Relaxed point defects in RhSnS (Pbca)

Each is one defect in a periodic cell, named by the atoms that it adds and removes. Nearby atoms may have rearranged, and its site needn't be the most stable one. Unless it was free, the lattice is the bulk crystal's, which may come from another functional.

One Rh vacancy (Rh31S32Sn32, net moment 1 μB), relaxed in r2SCAN:
95
Lattice="-12.4047 0 0 6.2024 0 11.6102 -18.6071 12.3732 0" pbc="T T T"
S -3.933 1.612 0.795
S -10.098 1.658 0.836
S -17.77 4.718 0.811
S -11.55 4.7 0.775
S -22.529 7.811 0.817
S -16.33 7.806 0.812
S -23.971 10.884 0.807
S -17.77 11.005 0.939
Rh -6.109 0.714 1.18
Rh -15.593 3.81 1.164
Rh -9.333 3.829 1.169
Rh -18.523 6.91 1.181
Rh -12.325 6.886 1.182
Rh -21.758 10.014 1.188
Rh -15.568 9.987 1.202
Sn -13.208 3.124 1.988
Sn -8.526 0.033 2.056
Sn -6.962 3.105 2.087
Sn -14.732 6.205 2.085
Sn -8.509 6.216 2.093
Sn -19.35 9.326 2.063
Sn -13.181 9.287 2.092
Sn -2.392 0.025 2.156
Sn -10.078 3.088 3.675
Sn -3.893 3.095 3.712
Sn -17.832 6.184 3.714
Sn -11.621 6.182 3.706
Sn -22.487 9.278 3.712
Sn -16.28 9.26 3.72
Sn -17.83 12.252 3.653
Sn -24.054 12.367 3.727
Rh -9.244 0.693 4.581
Rh -3.045 0.714 4.644
Rh -12.472 3.764 4.571
Rh -6.286 3.792 4.623
Rh -15.433 6.878 4.62
Rh -9.233 6.888 4.617
Rh -24.885 9.976 4.622
Rh -18.7 9.959 4.624
S -7.058 1.598 4.995
S -0.836 1.573 4.962
S -14.675 4.68 4.973
S -8.479 4.688 4.983
S -19.445 7.773 4.993
S -13.231 7.775 4.992
S -20.9 10.866 5.016
S -14.677 10.871 4.991
S -10.14 1.474 6.599
S -3.955 1.471 6.644
S -11.586 4.559 6.58
S -5.377 4.561 6.627
S -16.335 7.661 6.62
S -10.136 7.666 6.622
S -23.995 10.761 6.635
S -17.788 10.759 6.617
Rh -6.151 2.368 6.999
Rh 0.066 2.36 6.954
Rh -15.58 5.458 6.982
Rh -9.387 5.464 6.972
Rh -18.535 8.558 6.992
Rh -12.329 8.56 6.99
Rh -21.796 11.654 7.006
Rh -15.584 11.663 6.975
Sn -8.537 3.075 7.893
Sn -2.328 3.066 7.894
Sn -13.186 6.168 7.885
Sn -6.986 6.165 7.89
Sn -20.93 9.264 7.907
Sn -14.721 9.273 7.892
Sn -19.398 12.356 7.9
Sn -25.598 12.361 7.955
Sn -11.628 3.092 9.488
Sn -16.286 6.182 9.51
Sn -10.088 6.206 9.499
Sn -17.821 9.275 9.518
Sn -11.628 9.317 9.546
Sn -16.267 12.37 9.516
Sn -3.9 0 9.556
Sn -5.467 3.033 9.58
Rh -9.241 2.4 10.415
Rh -3.011 2.393 10.431
Rh -12.469 5.485 10.412
Rh -6.279 5.484 10.417
Rh -15.423 8.583 10.428
Rh -9.229 8.582 10.43
Rh -18.668 11.668 10.425
Rh -12.478 11.661 10.431
S -0.814 1.491 10.784
S -8.484 4.594 10.766
S -2.256 4.598 10.778
S -13.227 7.683 10.794
S -7.029 7.678 10.795
S -20.876 10.776 10.814
S -14.637 10.781 10.791
S -7.029 1.532 10.967
